Relaxed crystal structures

Ta3Ni2Ga (P4/mmm), relaxed in r2SCAN:
{"group": "P4/mmm", "cell": {"a": 2.772, "c": 11.515}, "sites": [["Ta", "1a", 0, 0, 0], ["Ta", "2g", 0, 0, 0.3192], ["Ni", "2h", 0.5, 0.5, 0.1611], ["Ga", "1d", 0.5, 0.5, 0.5]]}

Ta3Ni2Ga (Fd-3m), relaxed in r2SCAN:
{"group": "Fd-3m", "origin": 2, "cell": {"a": 11.227}, "sites": [["Ta", "48f", 0.3259, 0.125, 0.125], ["Ni", "32e", 0.2898, 0.2898, 0.2898], ["Ga", "16d", 0.5, 0.5, 0.5]]}

Ta3Ni2Ga (C2/m), relaxed in r2SCAN:
{"group": "C2/m", "cell": {"a": 8.552, "b": 4.921, "c": 53.958, "beta": 89.55}, "sites": [["Ga", "2a", 0, 0, 0], ["Ta", "4i", 0.6663, 0, 0.0083], ["Ga", "4i", 0.1751, 0, 0.0376], ["Ni", "8j", 0.9187, 0.2523, 0.038], ["Ta", "4i", 0.667, 0, 0.0596], ["Ta", "4i", 0.0016, 0, 0.0818], ["Ta", "4i", 0.3362, 0, 0.083], ["Ta", "4i", 0.6684, 0, 0.1068], ["Ga", "4i", 0.1563, 0, 0.1277], ["Ni", "8j", 0.9139, 0.2484, 0.1277], ["Ta", "4i", 0.6741, 0, 0.16], ["Ta", "4i", 0.3398, 0, 0.1672], ["Ta", "4i", 0.0055, 0, 0.1746], ["Ga", "4i", 0.5224, 0, 0.2067], ["Ni", "8j", 0.2657, 0.2518, 0.2067], ["Ta", "4i", 0.0117, 0, 0.2277], ["Ta", "4i", 0.3445, 0, 0.2516], ["Ta", "4i", 0.678, 0, 0.2521], ["Ta", "4i", 0.0124, 0, 0.2751], ["Ga", "4i", 0.5094, 0, 0.2972], ["Ni", "8j", 0.2617, 0.25, 0.2965], ["Ta", "4i", 0.0088, 0, 0.3267], ["Ni", "4i", 0.67, 0, 0.3336], ["Ta", "4i", 0.3311, 0, 0.3405], ["Ga", "4i", 0.8304, 0, 0.37], ["Ni", "8j", 0.5781, 0.25, 0.3707], ["Ta", "4i", 0.3274, 0, 0.3922], ["Ta", "4i", 0.6617, 0, 0.4151], ["Ta", "4i", -0.0047, 0, 0.4156], ["Ta", "4i", 0.328, 0, 0.4396], ["Ga", "4i", 0.817, 0, 0.4605], ["Ni", "8j", 0.5739, 0.2482, 0.4605], ["Ta", "4i", 0.3342, 0, 0.4927], ["Ta", "2c", 0, 0, 0.5]]}

Ta3Ni2Ga (C2/m), relaxed in r2SCAN:
{"group": "C2/m", "cell": {"a": 8.507, "b": 4.91, "c": 41.776, "beta": 89.98}, "sites": [["Ga", "2a", 0, 0, 0], ["Ta", "4i", 0.6664, 0, 0.0103], ["Ga", "4i", 0.1758, 0, 0.0491], ["Ni", "8j", 0.9204, 0.2521, 0.0491], ["Ta", "4i", 0.6701, 0, 0.0764], ["Ta", "4i", 0.0063, 0, 0.1076], ["Ta", "4i", 0.3409, 0, 0.1079], ["Ta", "4i", 0.6742, 0, 0.1362], ["Ga", "4i", 0.1724, 0, 0.1673], ["Ni", "8j", 0.9233, 0.2502, 0.1674], ["Ta", "4i", 0.6737, 0, 0.1986], ["Ta", "4i", 0.007, 0, 0.2273], ["Ta", "4i", 0.3409, 0, 0.2262], ["Ta", "4i", 0.6757, 0, 0.2586], ["Ga", "4i", 0.1768, 0, 0.2862], ["Ni", "8j", 0.9275, 0.2497, 0.2857], ["Ta", "4i", 0.6757, 0, 0.3253], ["Ni", "4i", 0.3368, 0, 0.3337], ["Ta", "4i", -0.002, 0, 0.3421], ["Ga", "4i", 0.4971, 0, 0.3812], ["Ni", "8j", 0.2463, 0.2503, 0.3816], ["Ta", "4i", -0.0022, 0, 0.4087], ["Ta", "4i", 0.3328, 0, 0.441], ["Ta", "4i", 0.6665, 0, 0.4402], ["Ta", "4i", -0.0004, 0, 0.4688], ["Ga", "2d", 0, 0.5, 0.5], ["Ni", "4f", 0.25, 0.25, 0.5]]}

Ta3Ni2Ga (Cmcm), relaxed in r2SCAN:
{"group": "Cmcm", "cell": {"a": 4.934, "b": 8.73, "c": 8.202}, "sites": [["Ta", "4a", 0, 0, 0], ["Ta", "8f", 0, 0.331, 0.0662], ["Ga", "4c", 0, 0.8025, 0.25], ["Ni", "8g", 0.2447, 0.5697, 0.25]]}

Ta3Ni2Ga (C2/m), relaxed in r2SCAN:
{"group": "C2/m", "cell": {"a": 8.655, "b": 4.921, "c": 5.214, "beta": 126.95}, "sites": [["Ta", "2a", 0, 0, 0], ["Ta", "4i", 0.3742, 0, 0.12], ["Ga", "2c", 0, 0, 0.5], ["Ni", "4f", 0.25, 0.25, 0.5]]}

Ta3Ni2Ga (P-3m1), relaxed in r2SCAN:
{"group": "P-3m1", "cell": {"a": 4.358, "c": 5.41}, "sites": [["Ga", "1a", 0, 0, 0], ["Ni", "2d", "1/3", "2/3", 0.2174], ["Ta", "2d", "1/3", "2/3", 0.7197], ["Ta", "1b", 0, 0, 0.5]]}

Ta3Ni2Ga (C2/m), relaxed in r2SCAN:
{"group": "C2/m", "cell": {"a": 8.517, "b": 14.805, "c": 18.217, "beta": 99.11}, "sites": [["Ga", "2a", 0, 0, 0], ["Ga", "4g", 0, 0.341, 0], ["Ta", "4i", 0.6748, 0, 0.0271], ["Ta", "8j", 0.6753, 0.3341, 0.0236], ["Ga", "4i", 0.2129, 0, 0.1129], ["Ni", "8j", 0.2077, 0.3333, 0.1142], ["Ni", "8j", 0.9555, 0.0837, 0.1144], ["Ga", "8j", 0.9531, 0.2476, 0.1116], ["Ni", "8j", 0.9561, 0.4176, 0.1148], ["Ta", "4i", 0.7276, 0, 0.1768], ["Ta", "8j", 0.7283, 0.3336, 0.1801], ["Ta", "4i", 0.0832, 0, 0.2461], ["Ta", "8j", 0.0834, 0.3335, 0.245], ["Ta", "4i", 0.4237, 0, 0.2516], ["Ta", "8j", 0.416, 0.3352, 0.2488], ["Ta", "4i", 0.778, 0, 0.323], ["Ta", "8j", 0.7747, 0.3394, 0.3211], ["Ni", "4i", 0.2948, 0, 0.383], ["Ni", "8j", 0.2971, 0.335, 0.3815], ["Ni", "8j", 0.0496, 0.0812, 0.3826], ["Ga", "8j", 0.0499, 0.2543, 0.382], ["Ni", "8j", 0.0485, 0.4176, 0.3823], ["Ta", "4i", 0.824, 0, 0.4808], ["Ta", "8j", 0.8272, 0.3326, 0.4791], ["Ta", "2d", 0, 0.5, 0.5], ["Ta", "4h", 0, 0.1599, 0.5]]}

Ta3Ni2Ga (P-1), relaxed in r2SCAN:
{"group": "P-1", "cell": {"a": 4.926, "b": 4.924, "c": 53.975, "alpha": 89.9, "beta": 89.93, "gamma": 120.03}, "sites": [["Ga", "1a", 0, 0, 0], ["Ta", "2i", 0.3334, 0.6671, 0.0082], ["Ga", "2i", 0.8215, 0.6449, 0.0376], ["Ni", "2i", 0.33, 0.1569, 0.0381], ["Ni", "2i", 0.825, 0.157, 0.038], ["Ta", "2i", 0.3269, 0.6567, 0.0596], ["Ta", "2i", -0.0096, -0.0165, 0.0819], ["Ta", "2i", 0.6583, 0.3171, 0.083], ["Ta", "2i", 0.3233, 0.6496, 0.1069], ["Ni", "2i", 0.8161, 0.6475, 0.1278], ["Ga", "2i", 0.302, 0.1387, 0.1278], ["Ni", "2i", 0.8164, 0.1446, 0.1277], ["Ta", "2i", 0.3403, 0.6576, 0.1601], ["Ta", "2i", 0.6718, 0.3231, 0.1674], ["Ta", "2i", 0.0033, -0.011, 0.1746], ["Ni", "2i", 0.5273, -0.0012, 0.207], ["Ga", "2i", 0.0416, 0.5072, 0.2069], ["Ni", "2i", 0.5274, 0.5019, 0.207], ["Ta", "2i", 0.0202, -0.004, 0.2278], ["Ta", "2i", 0.6855, 0.3282, 0.2517], ["Ta", "2i", 0.3533, 0.6623, 0.2528], ["Ta", "2i", 0.0169, -0.0019, 0.2751], ["Ni", "2i", 0.5189, -0.0004, 0.2967], ["Ni", "2i", 0.0138, 0.4945, 0.2967], ["Ga", "2i", 0.5222, 0.491, 0.2971], ["Ta", "2i", 0.0102, 0.0006, 0.3266], ["Ga", "2i", 0.3435, 0.6671, 0.3347], ["Ta", "2i", 0.6768, 0.3327, 0.3429], ["Ni", "2i", 0.1695, 0.3338, 0.3727], ["Ni", "2i", 0.6741, 0.8385, 0.3727], ["Ga", "2i", 0.1654, 0.8424, 0.3725], ["Ta", "2i", 0.6717, 0.3346, 0.3945], ["Ta", "2i", 0.3351, 0.6704, 0.4168], ["Ta", "2i", 0.0013, 0.0038, 0.418], ["Ta", "2i", 0.6678, 0.3359, 0.4423], ["Ni", "2i", 0.1695, 0.3416, 0.4613], ["Ni", "2i", 0.6608, 0.833, 0.4613], ["Ni", "2i", 0.1698, 0.8326, 0.4613], ["Ta", "2i", 0.6669, 0.3336, 0.4943], ["Ta", "1b", 0, 0, 0.5]]}

Ta3Ni2Ga (P2/m), relaxed in r2SCAN:
{"group": "P2/m", "cell": {"a": 8.545, "b": 4.922, "c": 26.993, "beta": 89.25}, "sites": [["Ga", "1a", 0, 0, 0], ["Ta", "1e", 0.5, 0.5, 0], ["Ta", "2m", 0.6683, 0, 0.0158], ["Ta", "2n", 0.1629, 0.5, 0.0117], ["Ga", "2m", 0.1695, 0, 0.0764], ["Ni", "2n", 0.6683, 0.5, 0.0768], ["Ni", "4o", 0.9128, 0.2541, 0.0768], ["Ni", "4o", 0.4164, 0.2465, 0.0768], ["Ta", "2m", 0.6633, 0, 0.1172], ["Ta", "2n", 0.165, 0.5, 0.1179], ["Ta", "2m", -0.0054, 0, 0.1663], ["Ta", "2n", 0.4977, 0.5, 0.1619], ["Ta", "2m", 0.3305, 0, 0.1685], ["Ta", "2n", 0.8313, 0.5, 0.1641], ["Ta", "2m", 0.6599, 0, 0.2127], ["Ta", "2n", 0.1673, 0.5, 0.2127], ["Ga", "2m", 0.1499, 0, 0.2556], ["Ga", "2n", 0.6568, 0.5, 0.2551], ["Ni", "4o", 0.909, 0.249, 0.2548], ["Ni", "4o", 0.4111, 0.2529, 0.2552], ["Ta", "2m", 0.6707, 0, 0.3179], ["Ta", "2n", 0.1617, 0.5, 0.3169], ["Ta", "2m", 0.3331, 0, 0.3328], ["Ga", "2n", 0.8318, 0.5, 0.3326], ["Ta", "2m", -0.0052, 0, 0.3473], ["Ta", "2n", 0.5037, 0.5, 0.3486], ["Ga", "2m", 0.5137, 0, 0.4109], ["Ga", "2n", 0.0086, 0.5, 0.409], ["Ni", "4o", 0.2539, 0.2527, 0.4103], ["Ni", "4o", 0.7546, 0.2482, 0.4103], ["Ta", "2m", 0.0036, 0, 0.4524], ["Ta", "2n", 0.4964, 0.5, 0.4528], ["Ta", "2m", 0.3311, 0, 0.4995], ["Ta", "2n", 0.8343, 0.5, 0.4975]]}

Ta3Ni2Ga (C2/m), relaxed in r2SCAN:
{"group": "C2/m", "cell": {"a": 8.523, "b": 4.909, "c": 45.93, "beta": 86}, "sites": [["Ga", "2a", 0, 0, 0], ["Ta", "4i", 0.6628, 0, 0.0093], ["Ga", "4i", 0.1585, 0, 0.0448], ["Ni", "8j", 0.9031, 0.2519, 0.0447], ["Ta", "4i", 0.6438, 0, 0.0696], ["Ta", "4i", 0.9691, 0, 0.0982], ["Ta", "4i", 0.3039, 0, 0.0982], ["Ta", "4i", 0.6275, 0, 0.1241], ["Ga", "4i", 0.1162, 0, 0.1525], ["Ni", "8j", 0.8661, 0.25, 0.1525], ["Ta", "4i", 0.6047, 0, 0.181], ["Ta", "4i", 0.9285, 0, 0.2068], ["Ta", "4i", 0.2632, 0, 0.2069], ["Ta", "4i", 0.5884, 0, 0.2355], ["Ga", "4i", 0.074, 0, 0.2604], ["Ni", "8j", 0.8293, 0.2479, 0.2604], ["Ta", "4i", 0.5701, 0, 0.2956], ["Ga", "4i", 0.2328, 0, 0.3051], ["Ta", "4i", 0.8957, 0, 0.3146], ["Ga", "4i", 0.3937, 0, 0.3496], ["Ni", "8j", 0.1374, 0.2522, 0.3499], ["Ta", "4i", 0.877, 0, 0.3756], ["Ta", "4i", 0.2036, 0, 0.4018], ["Ta", "4i", 0.5367, 0, 0.4033], ["Ta", "4i", 0.8588, 0, 0.432], ["Ni", "4i", 0.348, 0, 0.4544], ["Ni", "8j", 0.1026, 0.2457, 0.4543], ["Ta", "4i", 0.8359, 0, 0.4933], ["Ta", "2d", 0, 0.5, 0.5]]}

Ta37Ni26Ga15 (C2/m), no spin, relaxed in r2SCAN:
{"group": "C2/m", "cell": {"a": 8.528, "b": 4.903, "c": 53.698, "beta": 89.4}, "sites": [["Ga", "2a", 0, 0, 0], ["Ta", "4i", 0.6658, 0, 0.0081], ["Ga", "4i", 0.1728, 0, 0.0381], ["Ni", "8j", 0.9172, 0.252, 0.0381], ["Ta", "4i", 0.6659, 0, 0.0598], ["Ta", "4i", 0.0005, 0, 0.0834], ["Ta", "4i", 0.3355, 0, 0.0834], ["Ta", "4i", 0.67, 0, 0.107], ["Ga", "4i", 0.1631, 0, 0.1287], ["Ni", "8j", 0.9187, 0.248, 0.1287], ["Ta", "4i", 0.6701, 0, 0.1587], ["Ga", "4i", 0.3358, 0, 0.1668], ["Ta", "4i", 0.0016, 0, 0.1749], ["Ga", "4i", 0.5087, 0, 0.2049], ["Ni", "8j", 0.2531, 0.252, 0.205], ["Ta", "4i", 0.0017, 0, 0.2266], ["Ta", "4i", 0.3362, 0, 0.2502], ["Ta", "4i", 0.6713, 0, 0.2502], ["Ta", "4i", 0.0057, 0, 0.2738], ["Ga", "4i", 0.4988, 0, 0.2956], ["Ni", "8j", 0.2544, 0.248, 0.2955], ["Ta", "4i", 0.0057, 0, 0.3255], ["Ga", "4i", 0.6713, 0, 0.3337], ["Ta", "4i", 0.3373, 0, 0.3418], ["Ga", "4i", 0.8467, 0, 0.3716], ["Ni", "8j", 0.5904, 0.2523, 0.3719], ["Ta", "4i", 0.3383, 0, 0.3938], ["Ta", "4i", 0.6731, 0, 0.4162], ["Ta", "4i", 0.0066, 0, 0.4174], ["Ta", "4i", 0.3377, 0, 0.4419], ["Ni", "4i", 0.834, 0, 0.4611], ["Ni", "8j", 0.5886, 0.2458, 0.461], ["Ta", "4i", 0.3337, 0, 0.4942], ["Ta", "2c", 0, 0, 0.5]]}

TaNiGa (Cmcm), no spin, relaxed in r2SCAN:
{"group": "Cmcm", "cell": {"a": 4.855, "b": 8.534, "c": 7.96}, "sites": [["Ga", "4a", 0, 0, 0], ["Ta", "8f", 0, 0.3347, 0.0632], ["Ga", "4c", 0, 0.8184, 0.25], ["Ni", "8g", 0.2469, 0.5817, 0.25]]}

Ta3Ni2Ga (P-1), relaxed in r2SCAN:
{"group": "P-1", "cell": {"a": 4.937, "b": 4.954, "c": 33.269, "alpha": 90.47, "beta": 93.58, "gamma": 120.18}, "sites": [["Ta", "2i", 0.0088, 0.2609, 0.2809], ["Ta", "2i", 0.0249, 0.0147, 0.0419], ["Ta", "2i", 0.0653, 0.3004, 0.3642], ["Ta", "2i", 0.0843, 0.7876, 0.8668], ["Ta", "2i", 0.1194, 0.3328, 0.4429], ["Ta", "2i", 0.2427, 0.8849, 0.1334], ["Ta", "2i", 0.2419, 0.3499, 0.6006], ["Ta", "2i", 0.3401, 0.6606, 0.0003], ["Ta", "2i", 0.3374, 0.4131, 0.7472], ["Ta", "2i", 0.3934, 0.4401, 0.83], ["Ta", "2i", 0.4226, 0.9894, 0.3996], ["Ta", "2i", 0.447, 0.4665, 0.9097], ["Ni", "2i", 0.0421, 0.7879, 0.3285], ["Ni", "2i", 0.0385, 0.5238, 0.0662], ["Ni", "2i", 0.1285, 0.8349, 0.4702], ["Ni", "2i", 0.1238, 0.5683, 0.2043], ["Ni", "2i", 0.3546, 0.6494, 0.5287], ["Ni", "2i", 0.3714, 0.9261, 0.795], ["Ni", "2i", 0.4531, 0.2136, 0.6707], ["Ni", "2i", 0.4604, 0.9751, 0.9337], ["Ga", "2i", 0.1237, 0.0784, 0.207], ["Ga", "2i", 0.3352, 0.8976, 0.2667], ["Ga", "2i", 0.362, 0.1594, 0.5288], ["Ga", "2i", 0.4526, 0.704, 0.6735]]}
